Relaxed structures: Si0.59375Ge0.40625/Si0.125Ge0.875 on Ge0.90625Sn0.09375(001)

Each layer is strained to the substrate's lattice, and an alloy is one quasirandom cell.

Bulk Si0.59375Ge0.40625, strained in its (001) plane (13 Ge and 19 Si atoms), relaxed in r2SCAN+rVV10:
32
Lattice="8.1077 0 0 0 8.1077 0 0 0 10.6957" pbc="T T T"
Ge 0.015 0.026 0.695
Ge 0.011 4.028 0.701
Si 4.043 4.084 0.708
Ge 4.039 8.076 0.704
Si 2.052 4.053 2.038
Si 6.056 4.078 2.006
Si 6.086 8.085 2.031
Si 2.023 0.002 2.063
Si 2.038 2.034 3.349
Si 2.004 6.075 3.328
Si 6.104 6.07 3.331
Ge 6.07 2.038 3.353
Si 0.009 6.047 4.64
Si 4.02 2.03 4.689
Si 0.034 2.059 4.661
Ge 4.046 6.078 4.669
Si 4.041 0.028 5.987
Si 4.018 4.027 6.004
Si 0.037 4.06 5.981
Ge 0.013 8.101 5.962
Ge 6.053 0.005 7.32
Ge 6.084 4.048 7.291
Si 2.025 4.053 7.342
Ge 2.054 0.001 7.371
Ge 6.104 2.035 8.706
Si 2.005 2.06 8.687
Si 2.06 6.047 8.679
Ge 6.045 6.071 8.697
Si 0.03 2.033 10.024
Si 4.019 6.046 10.044
Ge 0.034 6.076 10.015
Ge 4.023 2.062 10.053

A superlattice of the two layers (59 Ge and 37 Si atoms), relaxed in r2SCAN:
96
Lattice="8.1077 0 0 0 8.1077 0 0 0 32.651" pbc="T T T"
Ge 4.053 0.023 0.706
Si 4.044 4.03 0.666
Ge 0.008 4.055 0.697
Ge 0 8.106 0.717
Si 2.06 4.046 2.017
Si 6.047 4.072 1.993
Si 2.026 0.006 2.056
Si 6.081 8.088 2.052
Si 2.033 2.035 3.344
Si 2.017 6.07 3.312
Si 6.09 6.062 3.328
Ge 6.074 2.043 3.361
Si 0.012 6.042 4.621
Si 4.016 2.032 4.686
Si 0.037 2.063 4.665
Ge 4.042 6.075 4.673
Si 4.039 0.029 5.985
Si 4.014 4.024 6.005
Si 0.041 4.063 5.979
Ge 0.014 8.096 5.957
Ge 6.052 0.004 7.32
Ge 6.084 4.049 7.287
Si 2.025 4.053 7.341
Ge 2.056 -0.001 7.374
Ge 6.104 2.038 8.707
Si 2.006 2.064 8.689
Si 2.063 6.042 8.681
Ge 6.043 6.068 8.7
Si 0.032 2.035 10.024
Ge 0.036 6.074 10.014
Ge 4.022 2.068 10.061
Si 4.017 6.04 10.053
Ge 0.02 0.028 11.383
Ge 0.011 4.028 11.401
Si 4.043 4.086 11.431
Ge 4.036 8.074 11.397
Si 6.068 4.079 12.725
Si 6.088 8.085 12.708
Si 2.022 0.002 12.759
Si 2.04 4.054 12.755
Si 1.992 6.085 14.038
Si 6.118 6.093 14.029
Si 2.032 2.025 14.058
Ge 6.077 2.017 14.05
Ge 4.053 6.091 15.338
Si 0.03 1.999 15.378
Si 4.026 2.02 15.374
Si 0.004 6.111 15.375
Si 0.031 0.007 16.713
Ge 4.023 0.022 16.738
Ge 4.051 4.034 16.709
Ge 0.003 4.05 16.694
Si 1.998 0.004 18.082
Ge 6.112 0.011 18.075
Ge 6.083 4.045 18.098
Ge 2.025 4.053 18.103
Ge 2.044 1.996 19.478
Ge 6.063 2.023 19.503
Ge 2.018 6.114 19.459
Ge 6.089 6.086 19.471
Ge 0.004 2.023 20.875
Si 4.049 2.018 20.855
Ge 0.002 6.085 20.879
Ge 4.052 6.089 20.855
Ge 4.055 0.028 22.236
Ge 4.05 4.025 22.231
Ge 8.107 0.006 22.275
Ge 0.003 4.048 22.269
Ge 2.037 0.008 23.652
Ge 6.07 0.009 23.654
Ge 2.032 4.045 23.659
Ge 6.076 4.044 23.661
Ge 2.029 6.085 25.04
Ge 6.08 6.089 25.048
Ge 2.051 2.022 25.071
Ge 6.056 2.017 25.078
Si 4.05 2.022 26.434
Ge 4.05 6.084 26.434
Ge 0.004 1.994 26.461
Ge 0.005 6.115 26.46
Ge 4.025 0.029 27.812
Ge 0 4.049 27.825
Ge 4.053 4.024 27.792
Si 0.026 0.007 27.853
Si 2.014 0.012 29.183
Ge 6.093 0.01 29.186
Ge 2.036 4.043 29.203
Ge 6.07 4.045 29.205
Ge 2.033 6.113 30.548
Ge 2.055 1.996 30.591
Ge 6.049 2.024 30.612
Ge 6.073 6.084 30.58
Ge 0.001 2.02 31.965
Si 4.05 2.038 31.987
Ge 0.008 6.087 31.952
Ge 4.043 6.068 31.976
